Relaxed crystal structures

Li2PtTe (F-43m), relaxed in r2SCAN+rVV10:
{"group": "F-43m", "cell": {"a": 6.372}, "sites": [["Li", "4a", 0, 0, 0], ["Te", "4b", 0.5, 0.5, 0.5], ["Pt", "4c", 0.25, 0.25, 0.25], ["Li", "4d", 0.75, 0.75, 0.75]]}

Y2PtTe2 (R-3m), relaxed in r2SCAN+rVV10:
{"group": "R-3m", "cell": {"a": 4.302, "c": 28.982}, "sites": [["Pt", "3a", 0, 0, 0], ["Y", "6c", 0, 0, 0.3882], ["Te", "6c", 0, 0, 0.2218]]}

Ba2PtTe (R-3m), relaxed in r2SCAN+rVV10:
{"group": "R-3m", "cell": {"a": 4.722, "c": 23.141}, "sites": [["Pt", "3a", 0, 0, 0], ["Te", "3b", 0, 0, 0.5], ["Ba", "6c", 0, 0, 0.2579]]}

Cs2PtTe (P-3m1), relaxed in r2SCAN+rVV10:
{"group": "P-3m1", "cell": {"a": 6.094, "c": 5.108}, "sites": [["Te", "1a", 0, 0, 0], ["Pt", "1b", 0, 0, 0.5], ["Cs", "2d", "1/3", "2/3", 0.3129]]}

Ba3PtTe2 (Immm), relaxed in r2SCAN+rVV10:
{"group": "Immm", "cell": {"a": 4.785, "b": 14.42, "c": 6.846}, "sites": [["Pt", "2a", 0, 0, 0], ["Te", "4g", 0, 0.3285, 0], ["Ba", "2c", 0.5, 0.5, 0], ["Ba", "4h", 0, 0.3484, 0.5]]}
